Relaxed point defects in BiZnO3 (R3)

Each is one defect in a periodic cell, named by the atoms that it adds and removes. Nearby atoms may have rearranged, and its site needn't be the most stable one. Unless it was free, the lattice is the bulk crystal's, which may come from another functional.

O in place of one Zn atom (Bi12O37Zn11, charge -2, atomic moments summing to 1.7 μB), loosely relaxed in r2SCAN:
60
Lattice="5.5682 -6.4296 -4.7222 -2.7841 8.037 -4.7222 5.5682 6.4296 4.7222" pbc="T T T"
Bi 2.753 1.571 -9.296
O 4.846 4.707 -6.479
O 4.426 -1.667 -6.44
O 4.658 1.812 -6.44
O 1.723 3.128 -6.442
Bi 0.077 6.361 -5.619
Bi 5.598 6.425 -5.486
Bi 2.782 1.589 -5.386
Bi 5.54 3.213 -4.683
Bi -0.008 3.185 -4.647
Bi 2.776 8.009 -4.615
O 1.047 1.201 -4.29
O 3.86 0.255 -4.152
O 3.367 3.162 -4.127
O 0.982 5.228 -4.052
O 6.6 5.202 -4.069
O 0.572 7.94 -4.072
O 6.545 -4.435 -4.028
O 4.002 -3.382 -3.965
O 6.17 -1.742 -4.002
O 6.769 1.378 -4.035
O 4.092 6.137 -3.998
O -1.569 6.228 -3.985
O 6.22 7.914 -3.952
Zn 2.774 4.808 -3.198
Zn 8.373 4.849 -3.206
Zn 0.014 9.632 -3.203
Zn 5.563 -0.018 -3.118
Zn 5.565 9.667 -3.125
Zn 8.342 1.627 -2.46
Zn -0.012 6.481 -2.548
Zn 5.623 -3.248 -2.402
Zn 5.586 6.422 -2.427
O 1.59 0.215 -1.906
O 2.266 1.292 -1.858
O 7.449 3.382 -1.751
O 7.589 6.321 -1.787
O 1.978 6.409 -1.768
O 7.399 -0.043 -1.689
O 1.771 3.751 -1.694
O 4.524 4.744 -1.717
O 4.658 8.139 -1.695
O 1.695 9.634 -1.742
O 4.972 -1.477 -1.621
O 5.06 1.348 -1.643
O 4.734 10.868 -1.645
Bi 5.565 3.165 -0.771
Bi 2.761 8.079 -0.779
Bi -0.03 3.248 -0.749
Bi 2.74 4.822 0.019
Bi 8.334 4.834 -0.028
O 3.949 2.962 0.616
O 6.567 1.995 0.71
O 3.696 6.876 0.733
O 3.361 9.541 0.68
O 6.102 4.63 0.777
Zn 5.43 6.391 1.415
Zn 5.628 3.177 2.28
O 4.746 5.028 3.047
O 4.751 7.983 3.02

O in place of one Zn atom (Bi12O37Zn11, charge -4, atomic moments summing to 1.7 μB), loosely relaxed in r2SCAN:
60
Lattice="5.5682 -6.4296 -4.7222 -2.7841 8.037 -4.7222 5.5682 6.4296 4.7222" pbc="T T T"
Zn 2.766 4.745 -7.045
O 4.684 4.491 -6.451
O 4.676 1.745 -6.422
O 1.696 3.081 -6.353
O 4.589 -1.638 -6.255
Bi 5.455 6.557 -5.765
Bi 0.066 6.325 -5.431
Bi 2.847 1.57 -5.345
Bi 5.551 3.351 -4.76
Bi 2.802 -1.627 -4.654
Bi 2.861 8.141 -4.476
O 4 0.236 -4.165
O 1.205 1.231 -4.087
O 3.439 3.176 -4.091
O 6.486 5.354 -4.126
O 3.901 6.295 -4.075
O 6.057 7.978 -4.061
O 6.773 1.406 -4.041
O 0.988 5.089 -3.971
O 0.526 7.822 -4.008
O 4.116 -3.399 -3.916
O -1.536 6.117 -3.932
O 6.38 -1.878 -3.826
Zn 5.709 -0.109 -3.251
Zn 8.254 4.872 -3.187
Zn -0.032 9.605 -3.197
Zn 2.805 4.872 -3.146
Zn 5.638 9.674 -3.145
Zn 5.541 6.508 -2.604
Zn 8.376 1.716 -2.447
Zn -0.041 6.425 -2.373
O 4.021 1.218 -1.799
O 2.831 1.518 -1.784
O 4.424 4.952 -1.81
O 1.715 9.575 -1.837
O 1.553 -0.47 -1.726
O 7.756 3.518 -1.722
O 7.621 6.331 -1.705
O 1.935 6.429 -1.74
O 4.639 8.189 -1.689
O 4.712 -1.516 -1.647
O 6.78 0.498 -1.632
O 1.866 3.751 -1.62
O 4.888 11.014 -1.637
Bi 5.657 3.179 -1.037
Bi 2.734 8.064 -0.75
Bi 0.093 3.212 -0.674
Bi 2.998 4.79 0.013
Bi 2.758 14.272 -0.038
Bi 5.564 9.542 0.089
O 6.032 4.679 0.444
O 1.005 1.776 0.572
O 3.962 2.865 0.578
O 3.295 9.635 0.584
O 6.656 2.107 0.766
O 3.769 6.969 0.831
Zn 5.598 6.339 1.529
Zn 5.557 3.219 2.093
O 4.778 4.906 2.876
O 4.813 7.988 3.031

O in place of one Zn atom (Bi12O37Zn11, charge +3, atomic moments summing to 0.9 μB), loosely relaxed in r2SCAN:
60
Lattice="5.5682 -6.4296 -4.7222 -2.7841 8.037 -4.7222 5.5682 6.4296 4.7222" pbc="T T T"
O 4.572 1.646 -6.453
O 4.823 4.886 -6.463
O 4.392 -1.679 -6.433
O 1.589 3.212 -6.3
Bi 0.03 6.273 -5.583
Bi 5.518 -3.153 -5.384
Bi 2.73 1.657 -5.425
Bi 5.718 6.521 -5.414
Bi 5.581 3.219 -5.304
Bi 2.904 8.059 -4.705
Bi -0.016 3.202 -4.554
Bi -2.586 8.104 -4.556
O 6.477 1.616 -4.19
O 3.718 3.172 -4.215
O 6.475 4.858 -4.208
O 3.708 -3.124 -4.084
O 3.6 0.14 -4.103
O 6.145 -1.593 -4.05
O 1.104 5.229 -3.956
O -1.49 6.088 -4
O 0.535 7.879 -3.97
O 1.281 1.476 -3.871
O 4.144 6.354 -3.947
O 6.359 7.883 -3.872
O 6.049 -4.301 -3.76
Zn 8.308 4.718 -3.468
Zn 5.456 0.099 -3.256
Zn 2.941 4.865 -3.2
Zn 5.626 9.699 -3.143
Zn 0.025 6.277 -2.41
Zn 5.641 -3.071 -2.309
Zn 8.488 1.593 -2.279
Zn 5.49 6.506 -2.307
Zn 2.681 1.541 -2.185
O 4.695 1.443 -1.759
O 7.488 3.452 -1.755
O 4.733 -1.437 -1.713
O 1.7 -0.139 -1.701
O 4.443 4.797 -1.684
O 7.495 6.331 -1.706
O 1.832 9.517 -1.712
O 4.704 11.013 -1.717
O 7.303 0.029 -1.602
O 1.882 3.31 -1.608
O 1.981 6.27 -1.64
O 4.689 8.181 -1.521
Bi 5.576 3.189 -0.878
Bi 2.778 7.925 -0.64
Bi 8.277 4.871 -0.263
Bi 2.795 4.69 0.128
O 6.673 1.913 0.555
O 6.391 4.764 0.586
O 2.633 0.96 0.686
O 4.266 3.107 0.725
O 3.683 6.667 0.871
O 3.364 9.323 0.856
Zn 5.601 6.38 1.638
Zn 5.591 3.135 2.23
O 4.798 4.984 3.072
O 4.826 7.917 3.148

O in place of one Zn atom (Bi12O37Zn11, charge +5, atomic moments summing to 0.9 μB), loosely relaxed in r2SCAN:
60
Lattice="5.5682 -6.4296 -4.7222 -2.7841 8.037 -4.7222 5.5682 6.4296 4.7222" pbc="T T T"
Zn 2.835 4.847 -6.931
O 4.583 1.647 -6.457
O 4.43 -1.712 -6.376
O 4.784 4.856 -6.409
O 1.622 3.199 -6.254
Bi 0.053 6.272 -5.611
Bi 5.501 -3.217 -5.352
Bi 2.755 1.62 -5.404
Bi 5.727 6.513 -5.448
Bi 5.592 3.218 -5.299
Bi 0.02 3.208 -4.533
Bi -2.581 8.053 -4.527
O 6.492 1.611 -4.205
O 3.751 3.131 -4.19
O 6.476 4.858 -4.2
O 3.702 -3.122 -4.059
O 6.392 -1.601 -4.085
O 3.649 0.104 -4.083
O 1.138 5.236 -3.979
O -1.465 6.057 -3.988
O 4.165 6.381 -3.962
O 0.576 7.875 -3.962
O -0.128 8.972 -3.982
O 6.337 7.907 -3.892
O 1.309 1.475 -3.838
O 6.036 -4.332 -3.737
Zn 8.306 4.693 -3.479
Zn 3.007 4.853 -3.417
Zn 5.525 0.071 -3.253
Zn 5.581 9.712 -3.122
Zn -0.012 6.239 -2.432
Zn 5.521 6.553 -2.352
Zn 2.706 1.522 -2.212
Zn 8.444 1.634 -2.224
O 4.79 -1.443 -1.746
O 1.706 -0.127 -1.661
O 4.687 1.474 -1.719
O 7.454 3.455 -1.718
O 4.384 4.825 -1.734
O 7.503 6.32 -1.699
O 1.824 9.559 -1.725
O 4.724 11.001 -1.702
O 7.316 0.074 -1.594
O 1.894 3.317 -1.558
O 1.996 6.269 -1.636
O 4.694 8.193 -1.514
Bi 5.518 3.228 -0.853
Bi 2.777 7.986 -0.655
Bi 2.763 4.788 -0.177
Bi 8.266 4.871 -0.247
Bi 5.683 0.033 -0.017
O 6.357 4.769 0.593
O 6.473 2.007 0.66
O 4.019 3.362 0.67
O 3.599 6.503 0.762
O 3.382 9.265 0.912
Zn 5.595 6.372 1.658
Zn 5.552 3.193 2.256
O 4.831 4.977 3.092
O 4.815 7.875 3.126

O in place of one Zn atom (Bi12O37Zn11, charge -1, atomic moments summing to 0.8 μB), loosely relaxed in r2SCAN:
60
Lattice="5.5682 -6.4296 -4.7222 -2.7841 8.037 -4.7222 5.5682 6.4296 4.7222" pbc="T T T"
O 4.685 1.805 -6.451
O 1.7 3.118 -6.474
O 4.786 4.703 -6.498
O 4.447 -1.668 -6.416
Bi 5.565 6.398 -5.496
Bi 2.794 1.589 -5.401
Bi 0.085 6.338 -5.4
Bi 2.805 -1.617 -4.685
Bi 5.535 3.221 -4.696
Bi 2.825 8.091 -4.666
Bi 8.257 8.02 -4.607
O 3.891 0.271 -4.198
O 1.069 1.231 -4.25
O 3.367 3.181 -4.167
O 6.543 -4.478 -4.053
O 6.588 5.208 -4.052
O 0.603 7.932 -4.076
O 4.028 -3.445 -4.037
O 6.154 -1.755 -3.976
O 6.791 1.411 -4.018
O -1.556 6.24 -3.99
O 4.049 6.166 -4.023
O 6.151 7.913 -3.996
O 0.98 5.168 -3.917
Zn 5.563 0.026 -3.165
Zn 2.809 4.808 -3.157
Zn 8.369 4.838 -3.174
Zn 0.003 9.646 -3.221
Zn 5.573 9.677 -3.161
Zn 5.566 -3.24 -2.454
Zn 8.332 1.629 -2.467
Zn -0.007 6.441 -2.376
Zn 5.59 6.442 -2.443
O 1.674 -0.153 -1.862
O 2.247 1.038 -1.773
O 7.599 6.326 -1.773
O 1.698 9.646 -1.765
O 4.721 -1.477 -1.679
O 7.326 -0.079 -1.703
O 5.101 1.412 -1.687
O 7.483 3.399 -1.724
O 4.498 4.794 -1.734
O 1.978 6.406 -1.709
O 4.663 8.24 -1.723
O 4.78 11.144 -1.721
O 1.849 3.714 -1.646
Bi 0.026 3.219 -0.785
Bi 5.568 3.226 -0.797
Bi 2.761 8.101 -0.78
Bi 5.594 9.556 0.032
Bi 2.747 4.847 0.072
O 3.971 2.963 0.614
O 6.565 2.02 0.725
O 6.094 4.676 0.706
O 3.727 6.907 0.704
O 3.386 9.563 0.671
Zn 5.455 6.416 1.462
Zn 5.583 3.238 2.235
O 4.69 5.01 3.016
O 4.781 7.919 3.016

O in place of one Zn atom (Bi12O37Zn11, charge -3, atomic moments summing to 0.8 μB), loosely relaxed in r2SCAN:
60
Lattice="5.5682 -6.4296 -4.7222 -2.7841 8.037 -4.7222 5.5682 6.4296 4.7222" pbc="T T T"
Zn 2.741 4.771 -7.079
O 4.657 1.806 -6.462
O 4.677 4.589 -6.455
O 1.676 3.103 -6.395
O 4.576 -1.654 -6.297
Bi 5.48 6.511 -5.626
Bi 2.823 1.58 -5.368
Bi 0.019 6.343 -5.438
Bi 5.54 3.31 -4.771
Bi 2.838 -1.628 -4.651
Bi 8.336 7.909 -4.702
Bi 2.814 8.128 -4.58
O 4.029 0.251 -4.256
O 1.197 1.263 -4.093
O 3.417 3.202 -4.129
O 3.847 6.322 -4.055
O 4.097 -3.425 -3.963
O 6.767 1.445 -3.985
O 0.972 5.118 -3.983
O 6.458 5.288 -4.021
O 0.549 7.841 -4.029
O 6.041 7.953 -4.026
O 6.326 -1.881 -3.871
O -1.543 6.152 -3.916
Zn 5.71 -0.113 -3.288
Zn 8.277 4.86 -3.168
Zn -0.018 9.611 -3.214
Zn 2.779 4.856 -3.132
Zn 5.616 9.676 -3.148
Zn 8.408 1.708 -2.45
Zn 5.567 6.518 -2.506
Zn -0.043 6.432 -2.38
O 4.253 1.268 -1.902
O 3.016 1.391 -1.817
O 4.407 4.985 -1.764
O 1.704 9.582 -1.818
O 4.654 -1.491 -1.698
O 1.453 -0.445 -1.688
O 6.995 0.245 -1.68
O 7.767 3.496 -1.696
O 7.596 6.333 -1.707
O 1.905 6.43 -1.708
O 4.641 8.209 -1.683
O 4.821 11.052 -1.669
O 1.896 3.709 -1.621
Bi 5.654 3.246 -0.986
Bi 0.097 3.201 -0.713
Bi 2.74 8.067 -0.74
Bi 2.96 4.781 0.045
Bi 5.559 9.551 0.075
O 6.054 4.661 0.547
O 1.006 1.808 0.597
O 3.971 2.875 0.587
O 3.311 9.624 0.602
O 6.63 2.032 0.746
O 3.776 6.955 0.802
Zn 5.597 6.374 1.531
Zn 5.569 3.196 2.113
O 4.675 4.924 2.888
O 4.816 7.951 3.03

O in place of one Zn atom (Bi12O37Zn11, charge -5, atomic moments summing to 0.9 μB), loosely relaxed in r2SCAN:
60
Lattice="5.5682 -6.4296 -4.7222 -2.7841 8.037 -4.7222 5.5682 6.4296 4.7222" pbc="T T T"
Zn 2.747 4.71 -7.053
O 4.667 4.468 -6.527
O 4.646 1.737 -6.424
O 1.68 3.055 -6.35
O 4.58 -1.67 -6.301
Bi 5.399 6.547 -5.764
Bi 0.091 6.375 -5.429
Bi 2.829 1.541 -5.319
Bi 5.538 3.353 -4.815
Bi 2.895 8.236 -4.407
O 3.96 0.181 -4.207
O 3.861 6.23 -4.158
O 1.155 1.272 -4.095
O 3.447 3.164 -4.102
O 6.494 5.339 -4.095
O 6.727 1.432 -3.998
O 0.972 5.09 -3.966
O 0.601 7.815 -3.959
O 6.002 7.971 -4.043
O 4.122 -3.438 -3.943
O 6.337 -1.831 -3.86
O -1.525 6.142 -3.94
Zn -0.034 9.621 -3.295
Zn 2.788 4.845 -3.166
Zn 8.26 4.881 -3.176
Zn 5.612 -0.063 -3.139
Zn 5.628 9.684 -3.145
Zn 5.516 6.506 -2.621
Zn 8.362 1.706 -2.414
Zn -0.06 6.426 -2.352
O 1.726 9.582 -1.867
O 4.354 5.018 -1.807
O 4.704 -1.587 -1.691
O 1.541 -0.44 -1.697
O 3.173 1.347 -1.65
O 7.754 3.512 -1.73
O 7.6 6.317 -1.702
O 1.89 6.413 -1.678
O 4.578 8.204 -1.719
O 6.925 0.425 -1.575
O 4.479 1.062 -1.64
O 1.892 3.692 -1.616
O 4.899 11.057 -1.645
Bi 5.595 3.245 -1.088
Bi 0.1 3.204 -0.691
Bi 2.699 8.079 -0.728
Bi 2.939 4.816 0.022
Bi 2.729 14.257 -0.048
Bi 8.328 4.754 0.071
Bi 5.538 9.577 0.065
O 6.006 4.761 0.401
O 0.981 1.758 0.563
O 3.992 2.915 0.593
O 3.283 9.656 0.572
O 6.677 2.22 0.718
O 3.743 6.984 0.822
Zn 5.592 6.372 1.533
Zn 5.554 3.272 2.06
O 4.788 4.938 2.861
O 4.8 7.974 3.03
